Relaxed structures from a DFT study of CHCHCHO adsorbed on Cu(111)

They can include metastable forms and reference structures, such as a clean host or a free molecule. Learned potentials proposed many of the starting structures, and made any amorphous part.

A slab (C3Cu64H3O), relaxed in rev-vdW-DF2 with the first 32 atoms held:
71
Lattice="10.2041 0 0 -5.102 8.837 0 0 0 22.5" pbc="T T F"
Cu 1.276 0.736 6
Cu 3.826 0.736 6
Cu 6.378 0.736 6
Cu 8.929 0.736 6
Cu 0 2.946 6
Cu 2.551 2.946 6
Cu 5.102 2.946 6
Cu 7.653 2.946 6
Cu -1.276 5.155 6
Cu 1.275 5.155 6
Cu 3.826 5.155 6
Cu 6.378 5.155 6
Cu -2.551 7.364 6
Cu 0 7.364 6
Cu 2.551 7.364 6
Cu 5.102 7.364 6
Cu 0 0 8.083
Cu 2.551 0 8.083
Cu 5.102 0 8.083
Cu 7.653 0 8.083
Cu -1.276 2.209 8.083
Cu 1.275 2.209 8.083
Cu 3.826 2.209 8.083
Cu 6.378 2.209 8.083
Cu -2.551 4.418 8.083
Cu 0 4.418 8.083
Cu 2.551 4.418 8.083
Cu 5.102 4.418 8.083
Cu -3.827 6.628 8.083
Cu -1.276 6.628 8.083
Cu 1.276 6.628 8.083
Cu 3.826 6.628 8.083
Cu 5.073 1.489 10.149
Cu 7.627 1.485 10.141
Cu -1.293 3.697 10.146
Cu 6.35 3.703 10.136
Cu -0.022 5.899 10.146
Cu 5.068 5.912 10.136
Cu -3.861 8.12 10.136
Cu -1.307 8.114 10.136
Cu 1.252 8.117 10.141
Cu 3.798 8.117 10.139
Cu -0.033 1.517 10.175
Cu 2.518 1.508 10.173
Cu 1.258 3.692 10.177
Cu 3.779 3.693 10.173
Cu -2.566 5.9 10.158
Cu 2.496 5.897 10.175
Cu 1.227 0.734 12.187
Cu 3.81 0.727 12.184
Cu 6.352 0.751 12.21
Cu 8.89 0.754 12.206
Cu 7.602 2.95 12.18
Cu 5.102 2.965 12.184
Cu -1.342 5.194 12.213
Cu 3.804 5.198 12.187
Cu 6.331 5.18 12.198
Cu -2.596 7.392 12.198
Cu -0.029 7.406 12.18
Cu 2.516 7.388 12.206
Cu 5.061 7.388 12.21
Cu 2.545 2.949 12.294
Cu -0.055 2.973 12.298
Cu 1.225 5.188 12.298
C 0.072 4.378 13.791
H -0.865 4.921 14.082
O 2.68 2.864 14.262
C 0.69 4.017 14.993
C 1.909 3.31 15.16
H 0.209 4.293 15.938
H 2.227 3.123 16.203

A slab (C3Cu64H3O), relaxed in rev-vdW-DF2 with the first 32 atoms held:
71
Lattice="10.2041 0 0 -5.102 8.837 0 0 0 22.5" pbc="T T F"
Cu 1.276 0.736 6
Cu 3.826 0.736 6
Cu 6.378 0.736 6
Cu 8.929 0.736 6
Cu 0 2.946 6
Cu 2.551 2.946 6
Cu 5.102 2.946 6
Cu 7.653 2.946 6
Cu -1.276 5.155 6
Cu 1.275 5.155 6
Cu 3.826 5.155 6
Cu 6.378 5.155 6
Cu -2.551 7.364 6
Cu 0 7.364 6
Cu 2.551 7.364 6
Cu 5.102 7.364 6
Cu 0 0 8.083
Cu 2.551 0 8.083
Cu 5.102 0 8.083
Cu 7.653 0 8.083
Cu -1.276 2.209 8.083
Cu 1.275 2.209 8.083
Cu 3.826 2.209 8.083
Cu 6.378 2.209 8.083
Cu -2.551 4.418 8.083
Cu 0 4.418 8.083
Cu 2.551 4.418 8.083
Cu 5.102 4.418 8.083
Cu -3.827 6.628 8.083
Cu -1.276 6.628 8.083
Cu 1.276 6.628 8.083
Cu 3.826 6.628 8.083
Cu -0.038 1.487 10.143
Cu 2.521 1.494 10.134
Cu -1.308 3.694 10.148
Cu 3.798 3.701 10.133
Cu -2.584 5.906 10.14
Cu -0.024 5.909 10.138
Cu 2.525 5.91 10.132
Cu 5.068 5.908 10.145
Cu -3.86 8.113 10.139
Cu -1.306 8.117 10.147
Cu 5.091 1.481 10.172
Cu 7.614 1.485 10.181
Cu 1.229 3.692 10.156
Cu 6.37 3.685 10.171
Cu 1.248 8.136 10.177
Cu 3.793 8.145 10.177
Cu 1.256 0.738 12.182
Cu 3.756 0.754 12.185
Cu -0.01 2.989 12.206
Cu 2.52 2.968 12.194
Cu 5.047 2.989 12.184
Cu -1.316 5.202 12.186
Cu 1.245 5.181 12.197
Cu 3.789 5.175 12.21
Cu 6.336 5.179 12.206
Cu -2.598 7.379 12.211
Cu -0.058 7.358 12.188
Cu 2.523 7.353 12.189
Cu 5.065 7.385 12.208
Cu 6.322 0.738 12.292
Cu 8.902 0.759 12.302
Cu 7.632 2.987 12.3
C 8.808 2.14 13.789
H -0.447 2.669 14.071
O 6.171 0.699 14.263
C 8.142 1.883 14.99
C 6.914 1.191 15.159
H 8.591 2.224 15.93
H 6.561 1.065 16.2

A slab (C3Cu64H3O), relaxed in rev-vdW-DF2 with the first 32 atoms held:
71
Lattice="10.2041 0 0 -5.102 8.837 0 0 0 22.5" pbc="T T F"
Cu 1.276 0.736 6
Cu 3.826 0.736 6
Cu 6.378 0.736 6
Cu 8.929 0.736 6
Cu 0 2.946 6
Cu 2.551 2.946 6
Cu 5.102 2.946 6
Cu 7.653 2.946 6
Cu -1.276 5.155 6
Cu 1.275 5.155 6
Cu 3.826 5.155 6
Cu 6.378 5.155 6
Cu -2.551 7.364 6
Cu 0 7.364 6
Cu 2.551 7.364 6
Cu 5.102 7.364 6
Cu 0 0 8.083
Cu 2.551 0 8.083
Cu 5.102 0 8.083
Cu 7.653 0 8.083
Cu -1.276 2.209 8.083
Cu 1.275 2.209 8.083
Cu 3.826 2.209 8.083
Cu 6.378 2.209 8.083
Cu -2.551 4.418 8.083
Cu 0 4.418 8.083
Cu 2.551 4.418 8.083
Cu 5.102 4.418 8.083
Cu -3.827 6.628 8.083
Cu -1.276 6.628 8.083
Cu 1.276 6.628 8.083
Cu 3.826 6.628 8.083
Cu -0.034 1.485 10.139
Cu 2.52 1.489 10.147
Cu -1.314 3.696 10.143
Cu 1.245 3.703 10.135
Cu -2.584 5.903 10.149
Cu 2.522 5.91 10.133
Cu -3.86 8.115 10.14
Cu -1.3 8.118 10.137
Cu 1.249 8.119 10.132
Cu 3.792 8.117 10.145
Cu 5.074 1.508 10.177
Cu 7.619 1.517 10.177
Cu 3.814 3.691 10.171
Cu 6.338 3.694 10.181
Cu -0.047 5.901 10.156
Cu 5.093 5.893 10.171
Cu 3.768 0.729 12.188
Cu 6.348 0.724 12.188
Cu 1.227 0.75 12.21
Cu 8.89 0.756 12.208
Cu -0.021 2.946 12.183
Cu 2.479 2.962 12.184
Cu -1.286 5.198 12.206
Cu 1.243 5.177 12.194
Cu 3.77 5.198 12.184
Cu -2.593 7.41 12.186
Cu -0.031 7.389 12.197
Cu 2.512 7.384 12.21
Cu 5.06 7.388 12.206
Cu 5.044 2.947 12.29
Cu 7.624 2.967 12.303
Cu 6.356 5.195 12.3
C 7.526 4.343 13.792
H -1.728 4.871 14.074
O 4.883 2.912 14.261
C 6.857 4.088 14.992
C 5.627 3.4 15.159
H 7.305 4.429 15.933
H 5.272 3.273 16.199

A slab (C3Cu64H3O), relaxed in rev-vdW-DF2 with the first 32 atoms held:
71
Lattice="10.2041 0 0 -5.102 8.837 0 0 0 22.5" pbc="T T F"
Cu 1.276 0.736 6
Cu 3.826 0.736 6
Cu 6.378 0.736 6
Cu 8.929 0.736 6
Cu 0 2.946 6
Cu 2.551 2.946 6
Cu 5.102 2.946 6
Cu 7.653 2.946 6
Cu -1.276 5.155 6
Cu 1.275 5.155 6
Cu 3.826 5.155 6
Cu 6.378 5.155 6
Cu -2.551 7.364 6
Cu 0 7.364 6
Cu 2.551 7.364 6
Cu 5.102 7.364 6
Cu 0 0 8.083
Cu 2.551 0 8.083
Cu 5.102 0 8.083
Cu 7.653 0 8.083
Cu -1.276 2.209 8.083
Cu 1.275 2.209 8.083
Cu 3.826 2.209 8.083
Cu 6.378 2.209 8.083
Cu -2.551 4.418 8.083
Cu 0 4.418 8.083
Cu 2.551 4.418 8.083
Cu 5.102 4.418 8.083
Cu -3.827 6.628 8.083
Cu -1.276 6.628 8.083
Cu 1.276 6.628 8.083
Cu 3.826 6.628 8.083
Cu -0.025 1.494 10.138
Cu 5.07 1.492 10.134
Cu 6.349 3.703 10.133
Cu -2.581 5.91 10.143
Cu -0.031 5.907 10.142
Cu 2.521 5.907 10.137
Cu 5.077 5.908 10.131
Cu -1.307 8.116 10.142
Cu 1.242 8.113 10.143
Cu 2.507 1.504 10.191
Cu 7.633 1.489 10.151
Cu -1.282 3.688 10.166
Cu 1.249 3.687 10.193
Cu 3.775 3.69 10.168
Cu -3.856 8.141 10.169
Cu 3.8 8.126 10.154
Cu 3.808 0.736 12.183
Cu 8.866 0.74 12.202
Cu 6.335 0.754 12.198
Cu 5.096 2.964 12.178
Cu 7.593 2.987 12.194
Cu -1.312 5.176 12.204
Cu 1.229 5.209 12.184
Cu 3.802 5.207 12.178
Cu 6.346 5.181 12.203
Cu -2.586 7.386 12.207
Cu -0.04 7.385 12.215
Cu 2.504 7.386 12.202
Cu 5.066 7.356 12.194
Cu 1.209 0.746 12.295
Cu -0.055 2.957 12.307
Cu 2.539 2.984 12.295
C 0.072 1.576 13.808
H 9.339 1.03 14.091
O 2.68 3.071 14.26
C 0.71 1.901 15.006
C 1.928 2.611 15.165
H 0.248 1.597 15.953
H 2.265 2.785 16.205

A slab (C3Cu64H3O), relaxed in rev-vdW-DF2 with the first 32 atoms held:
71
Lattice="10.2041 0 0 -5.102 8.837 0 0 0 22.5" pbc="T T F"
Cu 1.276 0.736 6
Cu 3.826 0.736 6
Cu 6.378 0.736 6
Cu 8.929 0.736 6
Cu 0 2.946 6
Cu 2.551 2.946 6
Cu 5.102 2.946 6
Cu 7.653 2.946 6
Cu -1.276 5.155 6
Cu 1.275 5.155 6
Cu 3.826 5.155 6
Cu 6.378 5.155 6
Cu -2.551 7.364 6
Cu 0 7.364 6
Cu 2.551 7.364 6
Cu 5.102 7.364 6
Cu 0 0 8.083
Cu 2.551 0 8.083
Cu 5.102 0 8.083
Cu 7.653 0 8.083
Cu -1.276 2.209 8.083
Cu 1.275 2.209 8.083
Cu 3.826 2.209 8.083
Cu 6.378 2.209 8.083
Cu -2.551 4.418 8.083
Cu 0 4.418 8.083
Cu 2.551 4.418 8.083
Cu 5.102 4.418 8.083
Cu -3.827 6.628 8.083
Cu -1.276 6.628 8.083
Cu 1.276 6.628 8.083
Cu 3.826 6.628 8.083
Cu -0.033 1.485 10.148
Cu 5.073 1.492 10.133
Cu -1.309 3.697 10.14
Cu 1.251 3.699 10.138
Cu 3.8 3.701 10.132
Cu 6.343 3.699 10.145
Cu -2.585 5.903 10.139
Cu -0.031 5.908 10.147
Cu -3.865 8.114 10.143
Cu -1.306 8.121 10.135
Cu 2.504 1.482 10.156
Cu 7.645 1.475 10.172
Cu 2.523 5.927 10.177
Cu 5.068 5.936 10.177
Cu 1.263 8.109 10.171
Cu 3.787 8.113 10.181
Cu 1.265 0.78 12.206
Cu 3.795 0.759 12.194
Cu 6.321 0.78 12.184
Cu -0.042 2.993 12.186
Cu 2.52 2.971 12.197
Cu 5.063 2.966 12.21
Cu 7.611 2.97 12.205
Cu 1.217 5.148 12.188
Cu 3.797 5.143 12.188
Cu -1.324 5.169 12.21
Cu 6.339 5.175 12.208
Cu -2.572 7.365 12.182
Cu -0.072 7.381 12.185
Cu 8.907 0.777 12.3
Cu 2.493 7.366 12.291
Cu 5.074 7.386 12.302
C 4.975 8.77 13.79
H 0.823 0.459 14.073
O 2.338 7.327 14.262
C 4.314 8.502 14.992
C 3.083 7.814 15.159
H 4.768 8.834 15.933
H 2.73 7.686 16.2
